Relaxed structures from a DFT study of Pt(MeCp)Me3 adsorbed on fluorinated wurtzite ZnO(10-10), with 11.9 F per nm²

They can include metastable forms and reference structures, such as a clean host or a free molecule. Learned potentials proposed many of the starting structures, and made any amorphous part.

A slab (C9F32H16O48PtZn64), relaxed in r2SCAN+rVV10 with the first 72 atoms held:
170
Lattice="12.9027 0 0 0 10.3924 0 0 0 34" pbc="T T F"
F 0.228 5.084 5
F 6.679 5.086 5.002
F 0.231 10.291 5
F 6.679 10.28 5.001
F 3.348 4.795 5.56
F 9.8 4.792 5.567
F 3.35 9.99 5.565
F 9.803 9.985 5.575
Zn 5.143 0.086 6.165
Zn 11.598 0.092 6.163
Zn 5.142 5.278 6.165
Zn 11.596 5.282 6.166
Zn 1.609 5.006 6.352
Zn 8.059 5.004 6.354
Zn 1.609 10.204 6.354
Zn 8.057 10.197 6.355
O 4.894 1.881 6.752
O 11.345 1.885 6.753
O 4.891 7.072 6.755
O 11.343 7.074 6.755
F 1.657 1.815 6.924
F 8.106 1.809 6.923
F 1.655 7.01 6.924
F 8.105 7.008 6.924
Zn 6.365 2.623 7.646
Zn 12.816 2.628 7.646
O 0.067 4.546 7.565
O 6.515 4.541 7.564
Zn 6.362 7.818 7.645
Zn 12.815 7.821 7.645
O 0.065 9.74 7.562
O 6.511 9.736 7.564
Zn 3.394 2.386 7.68
Zn 9.843 2.387 7.68
Zn 3.392 7.582 7.68
Zn 9.842 7.583 7.68
F 2.96 4.326 7.984
F 9.396 4.321 7.989
F 2.952 9.521 7.987
F 9.393 9.515 7.994
Zn 0.012 5.168 9.414
Zn 6.463 5.165 9.413
Zn 0.011 10.362 9.412
Zn 6.462 10.361 9.413
O 0.015 1.943 9.505
O 6.466 1.941 9.506
O 0.015 7.141 9.506
O 6.466 7.138 9.506
O 3.229 1.921 9.574
O 9.68 1.92 9.573
O 3.228 7.118 9.574
O 9.68 7.115 9.574
Zn 3.212 5.186 9.766
Zn 9.664 5.185 9.766
Zn 3.213 10.382 9.767
Zn 9.664 10.382 9.767
Zn 1.595 2.583 10.441
Zn 4.875 2.57 10.447
Zn 8.046 2.583 10.441
Zn 11.327 2.569 10.447
Zn 1.595 7.781 10.441
Zn 4.876 7.765 10.447
Zn 8.047 7.78 10.441
Zn 11.326 7.766 10.447
O 1.552 4.545 10.519
O 4.884 4.542 10.481
O 8.002 4.544 10.52
O 11.336 4.541 10.481
O 1.551 9.742 10.519
O 4.884 9.737 10.481
O 8.002 9.741 10.52
O 11.336 9.738 10.481
O 1.621 1.951 12.282
O 4.909 1.952 12.312
O 8.023 1.958 12.306
Zn 4.877 5.165 12.349
Zn 11.347 5.175 12.347
O 1.542 7.145 12.309
O 4.878 7.143 12.342
O 11.328 7.145 12.345
O 8.009 7.154 12.314
Zn 4.896 10.379 12.344
O 11.369 1.954 12.352
Zn 1.55 5.182 12.385
Zn 8.017 5.19 12.377
Zn 1.552 10.386 12.386
Zn 8.019 10.386 12.379
Zn 11.361 10.361 12.354
Zn 3.203 7.811 13.037
Zn 3.243 2.575 13.102
Zn 9.686 2.576 13.067
Zn 9.664 7.809 13.071
O 3.211 4.528 13.226
O 9.685 4.524 13.226
O 3.231 9.745 13.22
O 9.686 9.747 13.231
O 6.449 4.551 13.326
O 0 9.722 13.338
O 6.454 9.734 13.327
Zn 0.072 2.575 13.382
Zn 6.464 2.576 13.381
O 12.884 4.548 13.375
Zn 0.008 7.763 13.427
Zn 6.457 7.766 13.405
F 2.958 6.971 14.83
F 3.545 1.795 14.898
F 9.384 1.774 14.863
F 9.416 6.939 14.86
O 0.58 1.842 15.061
Zn 3.357 5.018 15.109
Zn 9.818 4.954 15.101
Zn 3.393 10.187 15.116
Zn 9.863 10.249 15.123
Zn 6.333 0.013 15.179
Zn 12.844 0.093 15.21
O 6.464 1.935 15.216
Zn 6.314 5.234 15.177
Zn 12.744 5.174 15.239
O 0.042 7.109 15.268
O 6.513 7.151 15.26
F 8.065 4.436 15.876
F 1.695 9.553 15.884
F 8.118 9.64 15.88
F 1.629 4.559 15.984
O 4.839 4.501 16.064
O 4.875 9.664 16.096
O 11.362 9.726 16.053
O 11.235 4.634 16.235
Zn 7.895 2.438 16.426
Zn 1.618 7.585 16.445
Zn 8.065 7.641 16.434
Zn 1.508 2.535 16.525
Zn 4.97 2.645 16.517
Zn 5.136 7.865 16.648
Zn 11.609 7.911 16.58
F 3.354 7.344 17.275
F 9.806 7.545 17.282
F 3.192 2.33 17.362
F 9.534 2.298 17.36
Zn 11.132 3.445 17.703
F 6.476 2.476 17.784
F 0.064 2.735 17.806
F 6.696 7.687 17.821
F 0.24 7.788 17.805
H 9.402 5.368 18.141
H 8.374 4.023 18.735
H 12.711 4.973 18.811
H 11.403 6.188 18.806
H 11.197 1.271 18.877
C 9.025 4.848 19.022
C 11.928 5.449 19.406
H 8.456 5.563 19.613
C 11.008 1.815 19.791
H 8.788 1.642 20.03
Pt 10.574 4.059 20.186
H 12.408 5.95 20.246
C 9.741 1.917 20.459
H 0.158 2.37 20.482
C 12.006 2.301 20.701
H 10.073 6.604 20.819
C 10.113 5.685 21.398
C 9.942 2.458 21.75
C 11.362 2.703 21.888
H 9.141 5.494 21.854
H 10.886 5.764 22.162
H 7.915 2.77 22.351
C 8.906 2.677 22.796
H 11.841 3.126 22.759
H 9.111 3.576 23.378
H 8.884 1.833 23.49

A slab (C9F32H16O48PtZn64), relaxed in r2SCAN+rVV10 with the first 72 atoms held:
170
Lattice="12.9027 0 0 0 10.3924 0 0 0 34" pbc="T T F"
F 0.228 5.084 5
F 6.679 5.086 5.002
F 0.231 10.291 5
F 6.679 10.28 5.001
F 3.348 4.795 5.56
F 9.8 4.792 5.567
F 3.35 9.99 5.565
F 9.803 9.985 5.575
Zn 5.143 0.086 6.165
Zn 11.598 0.092 6.163
Zn 5.142 5.278 6.165
Zn 11.596 5.282 6.166
Zn 1.609 5.006 6.352
Zn 8.059 5.004 6.354
Zn 1.609 10.204 6.354
Zn 8.057 10.197 6.355
O 4.894 1.881 6.752
O 11.345 1.885 6.753
O 4.891 7.072 6.755
O 11.343 7.074 6.755
F 1.657 1.815 6.924
F 8.106 1.809 6.923
F 1.655 7.01 6.924
F 8.105 7.008 6.924
Zn 6.365 2.623 7.646
Zn 12.816 2.628 7.646
O 0.067 4.546 7.565
O 6.515 4.541 7.564
Zn 6.362 7.818 7.645
Zn 12.815 7.821 7.645
O 0.065 9.74 7.562
O 6.511 9.736 7.564
Zn 3.394 2.386 7.68
Zn 9.843 2.387 7.68
Zn 3.392 7.582 7.68
Zn 9.842 7.583 7.68
F 2.96 4.326 7.984
F 9.396 4.321 7.989
F 2.952 9.521 7.987
F 9.393 9.515 7.994
Zn 0.012 5.168 9.414
Zn 6.463 5.165 9.413
Zn 0.011 10.362 9.412
Zn 6.462 10.361 9.413
O 0.015 1.943 9.505
O 6.466 1.941 9.506
O 0.015 7.141 9.506
O 6.466 7.138 9.506
O 3.229 1.921 9.574
O 9.68 1.92 9.573
O 3.228 7.118 9.574
O 9.68 7.115 9.574
Zn 3.212 5.186 9.766
Zn 9.664 5.185 9.766
Zn 3.213 10.382 9.767
Zn 9.664 10.382 9.767
Zn 1.595 2.583 10.441
Zn 4.875 2.57 10.447
Zn 8.046 2.583 10.441
Zn 11.327 2.569 10.447
Zn 1.595 7.781 10.441
Zn 4.876 7.765 10.447
Zn 8.047 7.78 10.441
Zn 11.326 7.766 10.447
O 1.552 4.545 10.519
O 4.884 4.542 10.481
O 8.002 4.544 10.52
O 11.336 4.541 10.481
O 1.551 9.742 10.519
O 4.884 9.737 10.481
O 8.002 9.741 10.52
O 11.336 9.738 10.481
O 1.549 1.935 12.303
O 4.872 1.947 12.338
O 11.32 1.933 12.338
O 8.005 1.955 12.311
Zn 4.884 5.182 12.348
O 1.639 7.143 12.267
O 4.918 7.149 12.311
O 8.039 7.166 12.318
Zn 4.875 10.363 12.349
Zn 1.55 5.19 12.389
Zn 8.004 5.201 12.373
Zn 11.353 5.171 12.35
O 11.36 7.156 12.359
Zn 1.545 10.367 12.386
Zn 8.027 10.382 12.384
Zn 11.336 10.356 12.353
Zn 3.2 2.611 13.048
Zn 9.662 2.631 13.047
Zn 3.249 7.766 13.105
Zn 9.688 7.763 13.123
O 3.223 4.546 13.229
O 9.672 4.567 13.22
O 3.209 9.719 13.227
O 12.894 4.517 13.315
O 6.447 4.55 13.332
O 9.685 9.716 13.275
O 6.45 9.752 13.328
Zn 0.009 2.568 13.399
Zn 6.45 2.581 13.393
Zn 0.083 7.737 13.371
Zn 6.468 7.777 13.382
O 12.877 9.712 13.375
F 2.985 1.772 14.842
F 9.402 1.793 14.838
F 3.619 6.993 14.895
O 0.692 6.924 14.977
F 9.441 6.981 14.957
Zn 3.353 4.996 15.126
Zn 9.847 5.025 15.121
Zn 3.343 10.208 15.11
Zn 9.823 10.209 15.134
Zn 6.292 0.049 15.172
O 0.072 1.906 15.224
O 6.468 1.969 15.247
Zn 6.318 5.237 15.185
Zn 12.819 5.243 15.219
O 6.516 7.155 15.22
Zn 12.749 10.367 15.216
F 1.681 4.335 15.928
F 8.098 4.455 15.888
F 8.061 9.728 15.93
O 11.347 4.417 15.996
F 1.611 9.711 15.966
O 4.856 4.489 16.091
O 4.827 9.697 16.066
O 11.235 10.09 16.325
Zn 8.004 2.458 16.416
Zn 1.574 2.374 16.464
Zn 11.542 2.581 16.51
Zn 1.478 7.687 16.493
Zn 7.908 7.702 16.458
Zn 4.951 7.835 16.496
Zn 5.085 2.685 16.638
F 3.307 2.166 17.295
F 9.729 2.307 17.265
F 3.154 7.526 17.347
F 9.503 7.839 17.485
F 12.771 7.797 17.555
F 0.131 2.428 17.796
F 6.641 2.473 17.813
F 6.44 7.679 17.771
Zn 11.179 8.884 17.818
H 8.998 10.31 18.328
H 0.032 0.079 18.474
H 10.573 1.861 19.334
C 9.341 10.382 19.35
H 10.748 7.017 19.407
H 0.81 9.152 19.394
C 0.157 10.019 19.459
H 8.336 7.677 19.575
C 10.11 1.071 19.902
H 12.452 7.154 19.893
H 0.6 0.384 20.105
H 6.994 8.668 20.084
C 11.433 7.432 20.15
Pt 11.226 9.509 20.346
C 8.007 8.363 20.354
C 8.891 9.554 20.443
H 11.17 7.018 21.124
C 10.167 0.904 21.301
H 7.971 7.833 21.305
H 0.448 8.513 21.624
C 9.416 10.113 21.633
C 12.518 9.134 21.942
H 10.678 1.551 21.996
H 12.892 10.089 22.309
H 9.26 9.716 22.625
H 11.954 8.623 22.721

A slab (C9F32H16O48PtZn64), relaxed in r2SCAN+rVV10 with the first 72 atoms held:
170
Lattice="12.9027 0 0 0 10.3924 0 0 0 34" pbc="T T F"
F 0.228 5.084 5
F 6.679 5.086 5.002
F 0.231 10.291 5
F 6.679 10.28 5.001
F 3.348 4.795 5.56
F 9.8 4.792 5.567
F 3.35 9.99 5.565
F 9.803 9.985 5.575
Zn 5.143 0.086 6.165
Zn 11.598 0.092 6.163
Zn 5.142 5.278 6.165
Zn 11.596 5.282 6.166
Zn 1.609 5.006 6.352
Zn 8.059 5.004 6.354
Zn 1.609 10.204 6.354
Zn 8.057 10.197 6.355
O 4.894 1.881 6.752
O 11.345 1.885 6.753
O 4.891 7.072 6.755
O 11.343 7.074 6.755
F 1.657 1.815 6.924
F 8.106 1.809 6.923
F 1.655 7.01 6.924
F 8.105 7.008 6.924
Zn 6.365 2.623 7.646
Zn 12.816 2.628 7.646
O 0.067 4.546 7.565
O 6.515 4.541 7.564
Zn 6.362 7.818 7.645
Zn 12.815 7.821 7.645
O 0.065 9.74 7.562
O 6.511 9.736 7.564
Zn 3.394 2.386 7.68
Zn 9.843 2.387 7.68
Zn 3.392 7.582 7.68
Zn 9.842 7.583 7.68
F 2.96 4.326 7.984
F 9.396 4.321 7.989
F 2.952 9.521 7.987
F 9.393 9.515 7.994
Zn 0.012 5.168 9.414
Zn 6.463 5.165 9.413
Zn 0.011 10.362 9.412
Zn 6.462 10.361 9.413
O 0.015 1.943 9.505
O 6.466 1.941 9.506
O 0.015 7.141 9.506
O 6.466 7.138 9.506
O 3.229 1.921 9.574
O 9.68 1.92 9.573
O 3.228 7.118 9.574
O 9.68 7.115 9.574
Zn 3.212 5.186 9.766
Zn 9.664 5.185 9.766
Zn 3.213 10.382 9.767
Zn 9.664 10.382 9.767
Zn 1.595 2.583 10.441
Zn 4.875 2.57 10.447
Zn 8.046 2.583 10.441
Zn 11.327 2.569 10.447
Zn 1.595 7.781 10.441
Zn 4.876 7.765 10.447
Zn 8.047 7.78 10.441
Zn 11.326 7.766 10.447
O 1.552 4.545 10.519
O 4.884 4.542 10.481
O 8.002 4.544 10.52
O 11.336 4.541 10.481
O 1.551 9.742 10.519
O 4.884 9.737 10.481
O 8.002 9.741 10.52
O 11.336 9.738 10.481
O 1.625 1.95 12.284
O 4.916 1.952 12.314
O 8.029 1.964 12.316
Zn 11.339 5.171 12.345
O 1.547 7.145 12.306
O 4.878 7.143 12.342
O 11.323 7.143 12.342
O 8.004 7.157 12.314
Zn 4.891 10.377 12.348
Zn 8.006 0.001 12.376
O 11.36 1.961 12.356
Zn 1.556 5.183 12.378
Zn 4.88 5.166 12.351
Zn 8.01 5.192 12.373
Zn 1.554 10.387 12.386
Zn 11.356 10.371 12.351
Zn 3.205 7.808 13.045
Zn 3.249 2.575 13.101
Zn 9.684 2.571 13.105
Zn 9.661 7.828 13.053
O 3.212 4.527 13.225
O 9.675 4.525 13.226
O 3.227 9.743 13.226
O 9.678 9.764 13.224
O 12.888 4.534 13.348
O 6.449 4.551 13.335
O 6.45 9.739 13.335
O 12.899 9.731 13.33
Zn 0.072 2.561 13.384
Zn 6.467 2.576 13.394
Zn 0.008 7.776 13.406
Zn 6.454 7.77 13.411
F 2.965 6.964 14.836
F 9.408 6.986 14.849
F 3.554 1.791 14.896
F 9.423 1.791 14.931
O 0.549 1.823 15.07
Zn 3.346 5.008 15.11
Zn 9.786 5.005 15.086
Zn 3.374 10.185 15.124
Zn 9.847 10.238 15.122
Zn 6.33 0.025 15.19
Zn 12.818 0.07 15.219
O 6.492 1.945 15.232
Zn 6.303 5.231 15.187
Zn 12.768 5.189 15.188
O 0.058 7.119 15.239
O 6.497 7.149 15.263
F 8.066 4.477 15.925
F 1.679 9.551 15.907
F 8.11 9.629 15.89
F 1.615 4.536 15.979
O 11.342 9.653 16.024
O 4.826 4.492 16.065
O 4.866 9.669 16.091
O 11.239 4.728 16.186
Zn 8.043 7.634 16.446
Zn 1.459 2.52 16.546
Zn 7.889 2.466 16.486
Zn 4.947 2.638 16.522
Zn 1.594 7.58 16.45
Zn 11.569 7.835 16.545
Zn 5.115 7.872 16.651
F 3.325 7.363 17.286
F 9.78 7.442 17.293
F 3.154 2.325 17.355
F 9.509 2.436 17.485
Zn 11.147 3.515 17.618
F 6.435 2.483 17.791
F 12.875 2.684 17.796
F 0.178 7.651 17.805
F 6.67 7.684 17.823
H 10.992 6.366 18.94
C 11.378 5.485 19.428
H 9.573 4.117 19.482
C 10.643 4.244 19.61
H 11.355 1.272 19.912
H 0.554 6.046 19.93
C 12.663 5.316 19.974
C 11.503 3.346 20.363
C 12.734 4.006 20.559
C 11.165 1.949 20.75
H 10.113 1.853 21.021
H 0.702 3.568 21.022
H 8.999 6.699 21.305
H 11.776 1.618 21.589
Pt 11.107 5.241 21.73
H 10.34 7.743 21.839
C 9.812 6.807 22.025
H 9.086 4.01 22.826
H 12.88 6.792 22.808
H 9.403 6.814 23.034
C 10.074 4.269 23.212
C 12.193 6.071 23.252
H 10.62 3.359 23.468
H 12.75 5.277 23.749
H 11.55 6.573 23.971
H 9.959 4.881 24.105

A slab (C9F32H16O48PtZn64), relaxed in r2SCAN+rVV10 with the first 72 atoms held:
170
Lattice="12.9027 0 0 0 10.3924 0 0 0 34" pbc="T T F"
F 0.228 5.084 5
F 6.679 5.086 5.002
F 0.231 10.291 5
F 6.679 10.28 5.001
F 3.348 4.795 5.56
F 9.8 4.792 5.567
F 3.35 9.99 5.565
F 9.803 9.985 5.575
Zn 5.143 0.086 6.165
Zn 11.598 0.092 6.163
Zn 5.142 5.278 6.165
Zn 11.596 5.282 6.166
Zn 1.609 5.006 6.352
Zn 8.059 5.004 6.354
Zn 1.609 10.204 6.354
Zn 8.057 10.197 6.355
O 4.894 1.881 6.752
O 11.345 1.885 6.753
O 4.891 7.072 6.755
O 11.343 7.074 6.755
F 1.657 1.815 6.924
F 8.106 1.809 6.923
F 1.655 7.01 6.924
F 8.105 7.008 6.924
Zn 6.365 2.623 7.646
Zn 12.816 2.628 7.646
O 0.067 4.546 7.565
O 6.515 4.541 7.564
Zn 6.362 7.818 7.645
Zn 12.815 7.821 7.645
O 0.065 9.74 7.562
O 6.511 9.736 7.564
Zn 3.394 2.386 7.68
Zn 9.843 2.387 7.68
Zn 3.392 7.582 7.68
Zn 9.842 7.583 7.68
F 2.96 4.326 7.984
F 9.396 4.321 7.989
F 2.952 9.521 7.987
F 9.393 9.515 7.994
Zn 0.012 5.168 9.414
Zn 6.463 5.165 9.413
Zn 0.011 10.362 9.412
Zn 6.462 10.361 9.413
O 0.015 1.943 9.505
O 6.466 1.941 9.506
O 0.015 7.141 9.506
O 6.466 7.138 9.506
O 3.229 1.921 9.574
O 9.68 1.92 9.573
O 3.228 7.118 9.574
O 9.68 7.115 9.574
Zn 3.212 5.186 9.766
Zn 9.664 5.185 9.766
Zn 3.213 10.382 9.767
Zn 9.664 10.382 9.767
Zn 1.595 2.583 10.441
Zn 4.875 2.57 10.447
Zn 8.046 2.583 10.441
Zn 11.327 2.569 10.447
Zn 1.595 7.781 10.441
Zn 4.876 7.765 10.447
Zn 8.047 7.78 10.441
Zn 11.326 7.766 10.447
O 1.552 4.545 10.519
O 4.884 4.542 10.481
O 8.002 4.544 10.52
O 11.336 4.541 10.481
O 1.551 9.742 10.519
O 4.884 9.737 10.481
O 8.002 9.741 10.52
O 11.336 9.738 10.481
O 1.547 1.965 12.316
O 4.891 1.956 12.346
O 8.005 1.966 12.316
Zn 4.913 5.181 12.34
Zn 11.356 5.167 12.35
O 11.351 7.145 12.345
O 1.553 7.16 12.313
O 4.894 7.153 12.341
O 7.999 7.152 12.305
Zn 4.894 10.373 12.344
Zn 11.36 10.376 12.344
Zn 1.568 0.002 12.375
Zn 8.009 0.003 12.37
O 11.344 1.959 12.353
Zn 1.569 5.196 12.372
Zn 8.028 5.188 12.379
Zn 3.214 2.607 13.047
Zn 3.219 7.802 13.047
Zn 9.668 7.799 13.03
Zn 9.668 2.594 13.073
O 3.242 4.545 13.203
O 9.69 4.534 13.228
O 3.229 9.74 13.22
O 9.682 9.736 13.179
O 0.014 4.535 13.33
O 6.462 4.547 13.336
O 0.01 9.765 13.348
O 6.45 9.75 13.331
Zn 0.015 2.564 13.444
Zn 6.466 2.578 13.422
Zn 0.017 7.795 13.416
Zn 6.47 7.78 13.416
F 2.953 1.755 14.838
F 3.019 6.962 14.845
F 9.386 6.954 14.81
F 9.414 1.72 14.862
Zn 3.433 5.004 15.086
Zn 9.857 5.018 15.117
Zn 3.383 10.193 15.115
Zn 9.826 10.158 15.077
Zn 6.343 0.043 15.184
Zn 12.792 0.041 15.218
Zn 6.367 5.232 15.187
Zn 12.845 5.24 15.167
O 0.06 1.958 15.316
O 6.525 1.959 15.278
O 0.107 7.155 15.257
O 6.504 7.15 15.263
F 1.697 4.441 15.847
F 8.085 9.563 15.806
F 8.119 4.443 15.886
F 1.654 9.633 15.915
O 11.309 9.591 15.995
O 4.889 4.499 16.083
O 11.353 4.572 16.082
O 4.869 9.691 16.074
Zn 8.07 2.439 16.471
Zn 1.647 2.456 16.46
Zn 1.626 7.621 16.461
Zn 8.062 7.607 16.462
Zn 11.593 7.827 16.634
Zn 5.133 7.887 16.63
Zn 5.156 2.703 16.66
Zn 11.636 2.788 16.701
F 9.809 7.27 17.231
F 3.374 2.195 17.271
F 9.811 2.382 17.276
F 3.345 7.429 17.289
F 6.694 2.538 17.837
F 0.321 2.797 17.822
F 0.227 7.655 17.825
F 6.667 7.665 17.819
H 9.56 9.918 17.823
H 11.31 0.778 18.221
H 12.545 9.944 18.625
C 9.061 9.959 18.794
H 8.536 0.518 18.894
H 8.343 9.141 18.883
C 11.851 0.289 19.035
H 8.912 6.499 19.285
H 12.401 1.038 19.604
H 11.594 6.9 19.608
H 9.968 1.9 19.986
Pt 10.503 9.704 20.247
C 8.738 6.729 20.335
H 7.792 7.264 20.42
C 11.221 7.481 20.438
C 9.983 1.221 20.837
H 8.634 5.781 20.871
C 9.872 7.508 20.903
H 0.162 8.492 21.204
H 8.992 1.191 21.292
C 12.005 8.31 21.299
H 10.718 1.567 21.564
C 9.819 8.376 22.028
C 11.146 8.862 22.281
H 8.937 8.598 22.61
H 11.435 9.534 23.074
